Relaxed point defects in CaNiVP2O9 (Pnma)

Each is one defect in a periodic cell, named by the atoms that it adds and removes. Nearby atoms may have rearranged, and its site needn't be the most stable one. Unless it was free, the lattice is the bulk crystal's, which may come from another functional.

One interstitial S atom (Ca16Ni16O144P32SV16), relaxed in r2SCAN+U with the lattice free:
225
Lattice="0 12.8063 0.0001 14.0715 12.8063 -0.0359 0.0376 -6.4031 -14.8717" pbc="T T T"
O 6.927 4.802 -14.874
O 7.274 1.626 -14.842
O 7.274 7.978 -14.842
Ni 0.079 -3.207 -14.742
Ni 0.079 0.005 -14.742
O 10.334 7.997 -14.648
O 10.334 14.414 -14.648
O 1.88 3.534 -14.146
P 2.729 4.802 -14.082
O 1.88 6.071 -14.146
Ca 3.124 1.575 -14.033
Ca 3.124 8.03 -14.033
O 13.162 17.609 -13.954
O 5.238 0.401 -13.913
O 5.237 2.818 -13.914
O 5.237 6.787 -13.913
O 5.238 9.204 -13.913
P 2.689 -1.601 -13.757
P 6.191 1.607 -13.788
P 6.191 7.998 -13.788
O 13.203 11.206 -13.798
O 1.848 -2.884 -13.742
O 1.848 -0.318 -13.742
V 5.426 4.802 -13.729
O 13.856 7.954 -13.678
V 5.394 11.206 -13.725
O 13.856 14.457 -13.678
O 10.602 4.802 -13.38
O 10.624 11.206 -13.297
O 3.595 4.802 -12.789
O 3.668 -1.601 -12.551
O 6.854 1.605 -12.408
O 6.854 8 -12.408
V 12.449 17.609 -12.443
P 13.201 7.979 -12.296
O 6.261 11.206 -12.283
V 12.431 11.206 -12.314
P 13.201 14.432 -12.296
O 6.164 4.802 -12.219
O 12.244 6.77 -12.174
O 12.26 9.195 -12.172
O 12.26 13.216 -12.172
O 12.244 15.641 -12.174
P 9.734 4.802 -12.094
Ca 10.136 8.01 -12.135
Ca 10.136 14.401 -12.135
O 8.889 3.534 -12.008
O 8.889 6.071 -12.008
O 8.902 9.936 -11.958
P 9.749 11.206 -12.012
O 8.902 12.475 -11.958
O 3.285 1.604 -11.432
O 3.285 8.001 -11.432
O 14.032 17.609 -11.409
O 0.21 1.631 -11.208
Ni 7.058 3.199 -11.173
Ni 7.058 6.406 -11.173
O 0.21 7.973 -11.208
Ni 7.056 9.613 -11.185
Ni 7.056 12.798 -11.185
O 13.864 11.206 -11.106
O 10.849 17.609 -10.999
O 10.85 11.206 -10.908
O 5.232 0.324 -10.378
O 5.23 2.858 -10.369
Ca 4.005 4.802 -10.379
O 5.23 6.747 -10.369
O 5.232 9.281 -10.378
P 4.382 1.59 -10.323
P 4.382 8.015 -10.323
O 1.866 -0.395 -10.23
O 1.878 3.589 -10.226
P 0.92 4.802 -10.203
O 1.878 6.016 -10.226
O 1.866 9.999 -10.23
Ca 3.988 11.206 -10.187
P 0.919 -1.601 -10.066
V 1.696 1.586 -10.055
V 1.696 8.019 -10.055
O 7.899 8.001 -10.099
O 7.899 14.41 -10.098
O 7.265 4.802 -9.929
O 7.246 11.206 -9.932
O 10.5 8.04 -9.649
O 10.5 14.371 -9.649
O 3.496 1.57 -9.045
O 3.496 8.035 -9.045
O 0.109 4.802 -8.906
O 0.315 -1.601 -8.659
Ca 11.034 17.609 -8.683
O 0.904 1.502 -8.569
P 7.986 4.802 -8.578
V 8.714 8.013 -8.638
O 0.904 8.103 -8.569
P 7.923 11.206 -8.561
V 8.714 14.398 -8.638
O 8.943 6.013 -8.496
O 8.943 16.399 -8.496
P 11.402 8.025 -8.381
O 8.878 9.998 -8.444
O 8.878 12.413 -8.444
P 11.402 14.386 -8.381
O 12.248 15.66 -8.382
O 12.248 19.557 -8.382
O 12.264 9.285 -8.322
Ca 10.99 11.206 -8.326
O 12.264 13.126 -8.322
O 3.985 4.802 -7.894
O 3.791 11.206 -7.661
Ni 0.076 3.092 -7.64
Ni 0.076 6.513 -7.64
O 6.974 4.802 -7.458
O 6.858 11.206 -7.487
Ni 0.026 -3.19 -7.445
Ni 0.026 -0.012 -7.445
O 7.304 8.001 -7.383
O 7.304 14.41 -7.383
O 10.331 8.013 -7.251
O 10.331 14.399 -7.251
O 1.981 3.523 -7.004
O 1.981 6.081 -7.004
P 2.804 4.802 -6.89
O 1.854 -0.331 -6.587
Ca 3.137 1.584 -6.605
Ca 3.137 8.02 -6.605
O 1.854 9.936 -6.587
O 5.254 2.81 -6.505
O 5.254 6.795 -6.505
O 5.246 9.215 -6.486
P 2.703 11.206 -6.54
O 5.246 13.196 -6.486
V 5.459 4.802 -6.354
P 6.201 8.006 -6.353
O 13.18 11.206 -6.45
P 6.201 14.405 -6.353
S 13.487 17.609 -6.427
V 5.413 11.206 -6.278
O 13.858 14.424 -6.261
O 13.858 20.793 -6.261
O 10.585 11.206 -5.872
O 10.724 17.609 -5.674
O 3.575 4.802 -5.531
O 3.606 11.206 -5.273
O 0.172 4.802 -5.011
O 6.825 8.004 -4.956
O 6.825 14.407 -4.956
V 12.429 11.206 -4.948
P 13.199 14.387 -4.876
P 13.199 20.83 -4.876
O 6.137 4.802 -4.82
O 12.223 9.222 -4.804
O 6.184 11.206 -4.789
O 12.223 13.189 -4.804
Ca 10.132 7.996 -4.636
P 9.735 11.206 -4.566
Ca 10.132 14.415 -4.636
O 12.273 15.596 -4.618
O 8.854 16.336 -4.557
O 8.854 18.881 -4.557
O 12.273 19.622 -4.618
O 8.885 9.937 -4.487
O 8.885 12.474 -4.487
P 9.696 17.609 -4.506
V 12.378 17.609 -4.496
O 3.204 1.686 -3.996
O 3.204 7.918 -3.996
O 0.203 1.46 -3.785
O 0.203 8.145 -3.785
O 13.937 11.206 -3.795
Ni 7.018 6.394 -3.731
Ni 7.023 9.594 -3.711
Ni 7.023 12.817 -3.711
Ni 7.018 16.017 -3.731
O 10.861 11.206 -3.488
O 10.676 17.609 -3.294
Ca 3.748 4.802 -3.215
O 5.149 6.662 -2.962
O 5.156 9.212 -2.954
O 5.156 13.199 -2.954
O 5.149 15.749 -2.962
P 4.311 7.94 -2.894
P 4.311 14.471 -2.894
O 1.603 3.598 -2.846
O 1.603 6.007 -2.846
Ca 3.987 11.206 -2.808
O 13.328 17.609 -2.85
O 7.881 7.984 -2.653
O 1.861 9.994 -2.727
P 0.9 11.206 -2.655
O 1.861 12.417 -2.727
O 7.881 14.428 -2.653
V 1.61 1.601 -2.566
V 1.61 8.004 -2.566
O 7.17 11.206 -2.462
O 7.316 17.609 -2.531
P 0.745 4.802 -2.406
O 10.493 14.467 -2.164
O 10.493 20.75 -2.164
O 3.434 7.935 -1.608
O 3.434 14.476 -1.608
O 0.183 11.206 -1.301
V 8.681 7.99 -1.179
V 8.681 14.421 -1.179
P 7.913 11.206 -1.116
P 7.894 17.609 -1.113
O 0.885 1.644 -1.049
O 0.885 7.961 -1.049
O 8.869 9.994 -1.042
Ca 10.996 11.206 -0.964
O 8.869 12.417 -1.042
O 0.648 4.802 -0.885
O 12.229 13.152 -0.89
P 11.392 14.431 -0.89
O 8.839 16.398 -0.945
Ca 10.989 17.609 -0.883
O 8.839 18.82 -0.945
P 11.392 20.786 -0.89
O 12.229 22.066 -0.89
O 12.26 15.683 -0.791
O 12.26 19.534 -0.791
O 3.808 11.206 -0.301
O 3.679 4.802 -0.059
Ni 14.06 12.807 -0.09
O 6.756 17.609 -0.124
Ni 14.06 22.41 -0.09

One interstitial C atom (CCa16Ni16O144P32V16), relaxed in r2SCAN+U with the lattice free:
225
Lattice="0 12.8144 0 14.1503 12.8144 0.0445 -0.0469 -6.4072 -14.7288" pbc="T T T"
Ni -0.021 -3.189 -14.708
O 7.239 1.602 -14.692
O 6.868 4.896 -14.704
Ni -0.021 6.393 -14.707
O 6.868 11.122 -14.704
Ni 14.097 12.822 -14.671
Ni 14.097 16.01 -14.671
O 10.292 14.416 -14.455
O 10.491 8.009 -14.435
Ca 2.949 8.009 -14.027
O 1.798 -2.844 -13.86
P 2.652 -1.576 -13.854
O 1.797 -0.312 -13.917
O 1.797 3.516 -13.917
P 2.652 4.78 -13.854
O 1.798 6.048 -13.86
O 5.199 0.394 -13.795
Ca 3.066 1.602 -13.834
O 5.199 2.81 -13.795
P 6.151 1.602 -13.65
O 5.077 6.79 -13.705
O 5.077 9.228 -13.705
P 5.96 8.009 -13.552
O 13.235 11.205 -13.622
O 13.235 17.627 -13.622
V 5.356 4.769 -13.549
O 13.834 8.009 -13.471
V 5.356 11.25 -13.549
O 13.867 14.416 -13.456
O 10.664 4.77 -13.2
O 10.664 11.248 -13.2
O 3.552 -1.531 -12.585
O 3.552 4.735 -12.585
O 6.866 8.009 -12.363
O 6.784 1.602 -12.263
O 6.144 4.798 -12.083
P 13.201 8.009 -12.072
O 6.144 11.22 -12.083
V 12.447 11.21 -12.141
P 13.221 14.416 -12.068
V 12.447 17.623 -12.141
P 9.738 4.798 -11.951
O 8.89 6.064 -11.956
O 8.89 9.954 -11.956
P 9.738 11.22 -11.951
O 8.887 3.528 -11.902
O 12.259 6.795 -11.928
O 12.259 9.223 -11.928
O 8.887 12.49 -11.902
O 12.273 13.204 -11.943
Ca 10.151 14.416 -11.906
O 12.273 15.629 -11.943
Ca 10.095 8.009 -11.585
O 3.262 1.602 -11.308
O 3.234 8.009 -11.3
O 0.164 1.602 -11.071
O 0.162 8.009 -11.09
Ni 7.057 3.205 -11.05
Ni 7.112 6.448 -11.01
Ni 7.112 9.57 -11.01
O 13.918 11.216 -10.957
Ni 7.057 12.813 -11.05
O 13.918 17.616 -10.957
O 10.804 11.202 -10.807
O 10.804 17.631 -10.807
O 5.205 6.744 -10.277
O 5.205 9.274 -10.277
O 5.206 0.333 -10.234
P 4.356 1.602 -10.195
O 5.206 2.871 -10.234
Ca 3.948 4.811 -10.154
P 4.349 8.009 -10.206
Ca 3.948 11.207 -10.154
O 1.815 -0.387 -10.091
O 1.815 3.591 -10.091
O 1.817 6.012 -10.094
O 8.016 8.009 -10.122
O 1.817 10.006 -10.094
P 0.865 -1.6 -9.962
P 0.865 4.803 -9.962
O 7.962 14.416 -10.032
V 1.642 1.602 -9.901
O 7.337 4.796 -9.85
V 1.644 8.009 -9.917
O 7.337 11.222 -9.85
O 10.555 14.416 -9.479
O 10.617 8.009 -9.358
O 3.458 1.602 -8.921
O 3.469 8.009 -8.92
O 0.217 -1.6 -8.574
O 0.217 4.804 -8.574
P 7.966 4.788 -8.453
P 7.966 11.23 -8.453
V 8.72 14.416 -8.536
O 0.87 1.602 -8.411
O 0.88 8.009 -8.418
V 8.755 8.009 -8.445
O 8.929 5.96 -8.284
O 8.929 10.058 -8.284
O 8.896 12.462 -8.31
O 8.896 16.37 -8.31
Ca 11.012 11.202 -8.205
P 11.441 14.416 -8.201
Ca 11.012 17.631 -8.205
P 11.468 8.009 -8.065
O 12.289 13.146 -8.134
O 12.289 15.686 -8.134
O 12.312 9.285 -8.033
O 12.312 19.547 -8.033
O 3.794 4.786 -7.626
O 3.794 11.232 -7.626
Ni -0.01 0.002 -7.358
Ni -0.01 3.202 -7.358
O 6.836 4.782 -7.443
O 7.173 8.009 -7.376
O 6.836 11.236 -7.443
O 7.243 14.416 -7.362
Ni 0.01 6.407 -7.344
Ni 0.01 9.611 -7.344
O 10.34 14.416 -7.095
O 10.38 8.009 -6.961
O 1.841 -0.332 -6.56
O 1.841 3.535 -6.56
O 1.853 6.068 -6.562
O 1.853 9.95 -6.562
Ca 3.099 1.602 -6.521
P 2.699 4.797 -6.512
Ca 3.085 8.009 -6.495
P 2.699 11.221 -6.512
O 5.247 2.81 -6.357
O 5.187 6.798 -6.375
O 5.187 9.22 -6.375
O 5.247 13.208 -6.357
P 6.15 8.009 -6.284
O 13.262 11.229 -6.251
P 6.201 14.416 -6.27
O 13.262 17.603 -6.251
V 5.403 4.816 -6.234
V 5.403 11.202 -6.234
O 13.938 14.416 -6.066
O 13.962 20.823 -6.057
O 10.625 11.287 -5.725
O 10.625 17.546 -5.725
O 3.593 4.804 -5.239
O 3.593 11.214 -5.239
O 6.848 8.009 -4.914
O 6.939 14.416 -4.912
O 6.228 4.853 -4.768
O 6.228 11.165 -4.768
V 12.454 11.214 -4.787
V 12.454 17.619 -4.787
Ca 10.179 14.416 -4.736
P 13.217 14.416 -4.717
P 13.228 20.823 -4.713
Ca 10.144 8.009 -4.555
O 12.272 9.221 -4.629
O 12.264 13.206 -4.629
O 12.264 15.626 -4.629
O 12.272 19.611 -4.629
O 8.909 9.976 -4.412
P 9.76 11.243 -4.429
P 9.76 17.589 -4.429
O 8.909 18.856 -4.412
O 8.914 12.521 -4.313
O 8.914 16.311 -4.313
O 3.061 1.602 -4.057
O 3.241 8.009 -3.94
Ni 7.05 6.413 -3.67
O 0.107 8.009 -3.651
Ni 7.05 9.605 -3.67
Ni 6.976 12.763 -3.729
Ni 6.976 16.069 -3.729
O 0.075 1.602 -3.638
O 13.885 11.203 -3.566
O 13.885 17.629 -3.566
O 10.87 11.207 -3.34
O 10.87 17.625 -3.34
O 5.05 13.128 -3.216
O 5.05 15.705 -3.216
P 4.246 14.416 -3.042
O 5.195 6.742 -2.887
O 5.195 9.276 -2.887
Ca 3.901 4.83 -2.811
O 1.803 6.021 -2.753
P 4.342 8.009 -2.835
O 1.803 9.997 -2.753
Ca 3.901 11.188 -2.811
O 1.789 3.597 -2.74
O 1.789 12.421 -2.74
V 1.604 1.602 -2.56
P 0.851 4.814 -2.596
O 7.947 8.009 -2.622
P 0.851 11.204 -2.596
V 1.63 8.009 -2.538
O 7.23 11.233 -2.417
O 7.23 17.6 -2.417
O 7.401 14.416 -2.189
O 10.609 14.416 -2.111
O 10.559 20.823 -2.108
O 3.454 14.416 -1.702
O 3.456 8.009 -1.555
C 6.437 14.416 -1.332
O 0.247 4.823 -1.193
O 0.247 11.195 -1.193
V 8.743 8.009 -1.147
P 7.959 11.23 -1.066
P 7.959 17.603 -1.066
O 0.968 1.602 -0.992
O 0.882 8.009 -1.041
O 8.896 10.01 -0.966
O 8.943 12.43 -0.977
O 8.943 16.402 -0.977
O 8.896 18.822 -0.966
Ca 11.07 11.21 -0.872
O 12.404 13.136 -0.868
V 9.011 14.416 -0.913
P 11.584 14.416 -0.892
O 12.404 15.697 -0.868
Ca 11.07 17.622 -0.872
O 12.299 19.558 -0.77
P 11.445 20.823 -0.826
O 12.299 22.089 -0.77
O 3.778 4.799 -0.25
O 3.778 11.219 -0.25
O 7.069 14.416 -0.08

One interstitial N atom (Ca16NNi16O144P32V16, net moment 1 μB), relaxed in r2SCAN+U with the lattice free:
225
Lattice="-0.0072 12.82 0.0031 14.1125 12.8121 -0.0283 0.0296 6.4063 -14.7251" pbc="T T T"
O 7.267 14.398 -14.725
Ni 0.033 16.009 -14.716
Ni 14.021 22.576 -14.686
Ni 0.027 19.131 -14.613
O 10.365 27.239 -14.511
O 10.25 20.767 -14.418
O 1.851 9.936 -13.995
P 2.707 11.2 -13.905
O 1.862 12.473 -13.925
Ca 3.133 14.394 -13.865
O 5.243 13.19 -13.772
O 5.243 15.61 -13.787
O 1.853 16.298 -13.819
P 2.7 17.568 -13.75
O 5.193 19.598 -13.752
Ca 3.061 20.787 -13.762
O 5.191 22.022 -13.769
P 6.194 14.401 -13.663
O 1.834 18.821 -13.685
P 6.146 20.811 -13.665
O 13.248 24.139 -13.66
O 13.217 30.377 -13.693
V 5.403 11.193 -13.596
V 5.405 17.599 -13.587
O 13.94 20.862 -13.524
O 13.844 27.232 -13.536
O 10.656 17.613 -13.188
O 10.655 24.052 -13.188
O 3.589 11.176 -12.621
O 3.647 17.532 -12.517
O 6.867 14.409 -12.288
O 6.85 20.82 -12.304
V 12.466 17.617 -12.199
P 13.252 20.838 -12.156
V 12.455 24.048 -12.183
O 6.187 11.198 -12.115
O 6.241 17.612 -12.136
O 12.304 19.62 -12.056
P 13.223 27.238 -12.138
Ca 10.166 14.412 -11.961
O 12.295 22.046 -12.036
O 12.271 26.033 -11.977
O 12.278 28.45 -11.991
O 8.928 16.349 -11.852
P 9.771 17.621 -11.91
O 8.918 18.886 -11.865
Ca 10.17 20.823 -11.927
O 8.912 22.76 -11.884
P 9.758 24.031 -11.919
O 8.906 25.298 -11.866
O 3.285 8.008 -11.308
O 3.289 14.402 -11.319
Ni 7.076 12.807 -11.062
O 0.222 14.422 -11.088
Ni 7.083 16.012 -11.063
Ni 7.074 19.217 -11.073
Ni 7.072 22.42 -11.073
O 0.2 8.011 -11.049
O 13.951 17.631 -11.045
O 13.931 24.015 -11.018
O 10.871 17.637 -10.803
O 10.85 24.02 -10.801
O 5.24 9.266 -10.255
O 5.234 13.136 -10.258
O 5.241 15.675 -10.264
O 5.229 19.55 -10.262
Ca 3.981 11.201 -10.183
P 4.388 14.408 -10.214
P 4.38 20.819 -10.201
O 1.865 9.994 -10.085
O 1.862 12.417 -10.088
O 1.859 16.413 -10.085
Ca 3.988 17.607 -10.112
O 1.868 18.837 -10.079
P 0.915 11.205 -9.952
O 7.949 14.408 -10.004
P 0.915 17.628 -9.962
O 7.969 20.822 -10.029
V 1.682 8.003 -9.887
O 7.312 11.2 -9.852
V 1.687 14.417 -9.913
O 7.294 17.619 -9.841
O 10.534 14.404 -9.548
O 10.554 20.825 -9.506
O 3.504 7.997 -8.923
O 3.502 14.419 -8.934
O 0.261 4.811 -8.584
O 0.267 11.199 -8.566
P 7.972 11.202 -8.472
V 8.747 14.41 -8.53
P 7.966 17.618 -8.466
V 8.734 20.82 -8.538
O 0.919 8.004 -8.395
O 0.921 14.412 -8.423
O 8.92 12.413 -8.344
P 11.451 14.406 -8.289
O 12.3 15.678 -8.274
O 8.918 16.408 -8.347
Ca 11.041 17.61 -8.258
O 8.918 18.83 -8.347
O 8.915 22.81 -8.342
Ca 11.03 24.026 -8.26
O 12.291 25.953 -8.26
O 12.291 19.553 -8.182
P 11.44 20.821 -8.227
O 12.291 22.09 -8.173
O 3.795 11.213 -7.637
O 3.789 17.605 -7.622
Ni 0.024 6.402 -7.353
O 6.886 11.197 -7.423
Ni 0.011 12.81 -7.383
O 6.887 17.622 -7.408
O 7.243 20.817 -7.384
Ni 14.119 28.83 -7.421
Ni 0.024 9.607 -7.343
O 7.289 14.416 -7.34
O 10.377 14.412 -7.157
O 10.341 20.818 -7.12
O 1.857 12.483 -6.553
O 1.863 6.058 -6.543
Ca 3.11 8.002 -6.478
O 1.865 9.943 -6.544
P 2.711 11.216 -6.513
Ca 3.126 14.411 -6.535
O 1.848 16.34 -6.545
P 2.702 17.607 -6.499
O 5.234 9.212 -6.426
O 5.244 13.2 -6.446
O 5.242 15.625 -6.438
O 13.234 17.597 -6.353
O 5.225 19.607 -6.422
P 6.19 14.412 -6.306
P 6.178 20.819 -6.314
O 13.262 24.033 -6.316
O 13.785 27.23 -6.258
V 5.416 11.207 -6.248
V 5.413 17.614 -6.235
O 13.92 20.813 -6.15
O 10.672 17.606 -5.831
O 10.677 24.024 -5.834
O 3.618 11.214 -5.249
O 3.608 17.607 -5.235
O 6.829 14.411 -4.915
V 12.49 17.612 -4.852
O 6.861 20.818 -4.944
O 6.197 11.215 -4.766
P 13.26 14.399 -4.828
O 6.196 17.616 -4.755
P 13.247 20.813 -4.775
V 12.481 24.018 -4.832
O 12.295 19.6 -4.663
O 12.294 22.024 -4.661
P 9.781 11.21 -4.57
O 12.315 13.194 -4.634
O 12.337 15.618 -4.613
P 9.781 17.61 -4.557
Ca 10.169 20.823 -4.604
O 8.934 12.483 -4.534
Ca 10.203 14.411 -4.494
O 8.933 16.339 -4.511
O 8.929 18.878 -4.51
O 8.92 22.763 -4.531
O 3.297 8.009 -3.96
O 3.369 14.397 -4.02
O 0.333 14.37 -3.873
O 0.204 7.998 -3.681
Ni 7.086 9.603 -3.727
Ni 7.096 12.805 -3.716
Ni 7.094 16.016 -3.71
O 13.998 17.622 -3.722
Ni 7.08 19.222 -3.712
O 13.919 24.009 -3.617
O 10.873 17.607 -3.442
O 10.855 24.033 -3.443
O 5.249 6.745 -2.903
P 4.394 8.011 -2.855
O 5.247 9.278 -2.908
O 5.267 13.14 -2.865
P 4.43 14.413 -2.876
O 5.264 15.687 -2.886
O 1.918 3.632 -2.766
Ca 3.995 11.204 -2.84
O 1.913 12.389 -2.837
Ca 4.006 17.633 -2.808
O 1.891 6.039 -2.715
O 1.879 9.984 -2.738
V 1.79 14.439 -2.68
O 7.976 14.408 -2.665
O 7.944 20.827 -2.658
P 0.94 4.827 -2.611
P 0.946 11.209 -2.595
V 1.693 8.015 -2.524
O 7.321 11.198 -2.515
O 7.293 17.62 -2.49
O 10.512 20.837 -2.172
O 10.522 14.413 -2.072
O 3.514 8.015 -1.571
O 3.477 14.426 -1.63
O 0.316 2.138 -1.398
O 0.23 4.862 -1.253
O 0.343 11.205 -1.184
V 8.707 20.829 -1.166
P 7.924 11.202 -1.109
V 8.683 14.407 -1.142
P 7.922 17.616 -1.095
O 0.927 8.028 -1.03
O 8.878 9.996 -0.954
O 8.866 12.416 -0.962
N 1.001 13.953 -1.015
O 8.869 16.405 -0.954
O 8.866 18.833 -0.961
Ca 11.001 11.234 -0.879
Ca 10.966 17.682 -0.905
O 12.277 19.584 -0.876
P 11.421 20.848 -0.909
O 12.268 22.12 -0.87
P 11.359 14.427 -0.758
O 12.248 13.184 -0.711
O 12.107 15.751 -0.63
O 3.78 4.814 -0.283
O 3.717 11.213 -0.184
O 6.797 11.209 -0.106
O 6.819 17.61 -0.065
Ni -0.004 6.447 -0.014
O 7.158 14.401 -0.034

One interstitial B atom (BCa16Ni16O144P32V16, net moment 1 μB), relaxed in r2SCAN+U with the lattice free:
225
Lattice="0.013 12.8509 -0.0136 14.0593 12.8652 -0.0337 0.0145 -6.4095 -14.7957" pbc="T T T"
Ni 14.048 12.883 -14.808
O 6.936 4.827 -14.654
O 7.23 8.052 -14.695
O 10.268 14.495 -14.569
O 10.281 8.017 -14.547
O 1.901 6.128 -14.196
O 1.872 -2.867 -14.064
O 1.87 3.59 -14.129
P 2.71 -1.59 -13.989
O 1.851 -0.331 -14.037
P 2.728 4.85 -14.049
Ca 3.089 1.623 -13.922
O 13.241 17.73 -13.852
O 5.219 0.415 -13.777
O 5.209 2.843 -13.761
O 5.169 6.842 -13.814
O 5.165 9.262 -13.827
O 13.209 11.287 -13.76
P 6.17 1.633 -13.698
P 6.121 8.054 -13.675
V 5.393 4.847 -13.592
Ca 3.026 8.036 -13.557
O 13.93 8.047 -13.643
V 5.407 11.263 -13.646
O 13.915 14.51 -13.597
O 10.617 4.878 -13.269
O 10.608 11.256 -13.304
O 3.569 -1.603 -12.69
O 3.524 4.892 -12.713
O 6.916 1.633 -12.36
V 12.463 17.716 -12.362
O 6.736 8.062 -12.273
P 13.247 8.054 -12.269
V 12.421 11.276 -12.27
O 12.239 13.294 -12.151
P 13.184 14.507 -12.249
O 12.242 15.726 -12.172
O 6.095 4.891 -12.073
O 12.293 6.848 -12.141
O 12.299 9.262 -12.142
O 6.16 11.227 -12.147
Ca 10.107 14.488 -12.09
P 9.746 4.877 -11.974
Ca 10.167 8.063 -11.989
P 9.742 11.252 -12.011
O 8.9 3.604 -11.916
O 8.882 6.138 -11.921
O 8.881 9.989 -11.941
O 8.9 12.525 -11.937
O 3.247 1.645 -11.474
O 3.338 8.037 -11.27
O 0.296 8.036 -11.202
O 13.925 17.709 -11.158
O 0.163 1.649 -11.113
Ni 7.076 3.243 -11.107
Ni 7.054 6.466 -11.061
Ni 7.061 9.667 -11.068
O 13.884 11.274 -11.082
Ni 7.09 12.873 -11.117
O 10.865 11.241 -10.934
O 10.87 17.741 -10.899
O 5.199 0.363 -10.431
P 4.362 1.636 -10.393
O 5.205 2.904 -10.409
Ca 4 11.269 -10.338
O 1.881 -0.367 -10.212
O 1.864 3.627 -10.152
Ca 3.989 4.857 -10.233
O 5.232 9.338 -10.182
O 1.902 10.046 -10.198
O 1.872 6.059 -10.134
O 5.246 6.793 -10.149
P 4.401 8.061 -10.12
P 0.943 -1.588 -10.036
V 1.659 1.627 -9.994
P 0.916 4.845 -10.039
O 7.924 8.071 -10.039
O 7.874 14.485 -10.023
O 7.283 4.842 -9.87
V 1.678 8.057 -9.918
O 7.279 11.287 -9.855
O 10.468 14.533 -9.699
O 10.487 8.02 -9.572
O 3.498 1.627 -9.101
O 3.464 8.068 -8.883
O 0.24 4.847 -8.665
O 0.373 -1.586 -8.624
V 8.738 14.488 -8.58
O 0.97 1.602 -8.468
P 7.949 4.855 -8.491
O 0.872 8.07 -8.462
V 8.692 8.078 -8.547
P 7.976 11.277 -8.483
O 12.263 13.211 -8.528
P 11.431 14.489 -8.481
O 12.281 15.763 -8.46
O 8.888 6.074 -8.37
O 8.929 10.062 -8.392
O 8.926 12.494 -8.387
O 8.913 16.496 -8.391
Ca 11.018 17.69 -8.369
P 11.389 8.058 -8.309
O 12.238 9.323 -8.309
O 12.246 19.633 -8.257
Ca 11.062 11.293 -8.004
O 3.769 4.787 -7.671
O 3.677 11.393 -7.57
Ni 13.963 12.852 -7.506
Ni 14.05 16.084 -7.514
Ni 14.065 19.307 -7.453
O 6.869 4.871 -7.436
O 7.203 8.094 -7.38
Ni 14.009 9.723 -7.407
O 6.938 11.251 -7.39
O 7.401 14.522 -7.264
O 10.408 14.467 -7.3
O 10.315 8.082 -7.174
Ca 3.242 1.712 -6.861
O 1.822 3.542 -6.604
P 2.678 4.813 -6.554
O 1.836 6.089 -6.608
O 5.266 13.337 -6.555
O 5.287 2.887 -6.488
Ca 3.078 8.039 -6.459
O 1.811 10.023 -6.534
P 2.617 11.303 -6.477
O 13.101 11.311 -6.525
O 1.716 -0.232 -6.426
O 5.198 6.824 -6.442
O 5.148 9.242 -6.391
O 13.56 14.481 -6.394
O 13.166 17.648 -6.414
V 5.404 4.859 -6.26
P 6.129 8.063 -6.308
V 5.397 11.313 -6.28
P 6.222 14.505 -6.318
O 13.815 20.91 -6.227
O 10.627 17.613 -5.851
O 10.527 11.258 -5.717
O 3.567 4.822 -5.276
O 3.335 11.462 -5.105
O 6.823 8.035 -4.941
P 13.176 14.437 -4.914
O 6.771 14.467 -4.89
V 12.439 17.656 -4.906
O 6.178 4.842 -4.772
V 12.389 11.248 -4.838
P 13.209 20.861 -4.823
O 12.256 19.645 -4.706
Ca 10.111 8.065 -4.577
O 6.08 11.272 -4.598
O 12.228 13.262 -4.634
O 12.335 15.677 -4.577
P 9.752 17.653 -4.562
O 12.298 22.082 -4.597
Ca 10.127 14.445 -4.535
O 8.889 16.393 -4.473
O 8.921 18.934 -4.523
V 1.758 0.09 -4.399
P 9.703 11.268 -4.402
O 3.286 1.447 -4.344
O 8.861 9.994 -4.344
O 8.85 12.537 -4.334
O 0.445 1.447 -4.104
O 0.313 11.4 -3.984
O 3.297 7.917 -3.928
O 0.28 7.916 -3.783
O 13.996 17.603 -3.793
Ni 7.063 6.421 -3.725
Ni 6.982 9.684 -3.709
Ni 6.941 12.837 -3.666
Ni 7.002 16.073 -3.718
O 10.864 17.659 -3.467
O 10.812 11.271 -3.311
P 4.183 14.488 -3.102
O 4.998 15.768 -3.138
O 5.26 6.706 -2.858
Ca 3.976 4.883 -2.839
P 4.376 7.946 -2.806
O 5.224 9.2 -2.819
O 5.064 13.296 -2.807
O 1.864 5.939 -2.681
O 7.901 8.009 -2.673
O 1.903 9.852 -2.68
P 1.048 11.111 -2.661
Ca 4.288 11.197 -2.707
O 2.127 12.25 -2.671
O 1.84 3.549 -2.562
P 0.85 4.797 -2.58
O 7.795 14.501 -2.588
V 1.678 7.924 -2.524
O 7.222 17.648 -2.48
O 7.041 11.265 -2.323
O 10.487 20.886 -2.161
O 10.435 14.472 -2.144
B 1.856 2.311 -1.855
O 3.157 14.6 -1.875
O 3.476 7.903 -1.536
O 0.161 11.202 -1.431
O 0.099 4.834 -1.265
O 0.855 1.813 -1.169
V 8.65 8.045 -1.187
O 0.843 7.974 -1.074
V 8.636 14.463 -1.145
P 7.906 17.668 -1.109
O 8.832 10.043 -1.015
P 7.873 11.252 -1.037
O 8.822 12.467 -0.993
O 8.855 16.461 -0.97
O 8.844 18.889 -1.005
Ca 10.954 11.282 -0.911
O 12.227 13.228 -0.873
P 11.34 14.473 -0.876
Ca 10.961 17.699 -0.908
P 11.356 20.903 -0.874
O 12.16 15.758 -0.812
O 12.208 19.638 -0.805
O 12.204 22.173 -0.822
O 3.804 4.836 -0.285
O 3.876 11.209 -0.288
Ni 0.048 0.077 -0.174
Ni 14.053 22.506 -0.087
O 7.162 8.053 -0.027
Ni 14.005 16.091 -0.046
O 6.835 17.672 -0.039
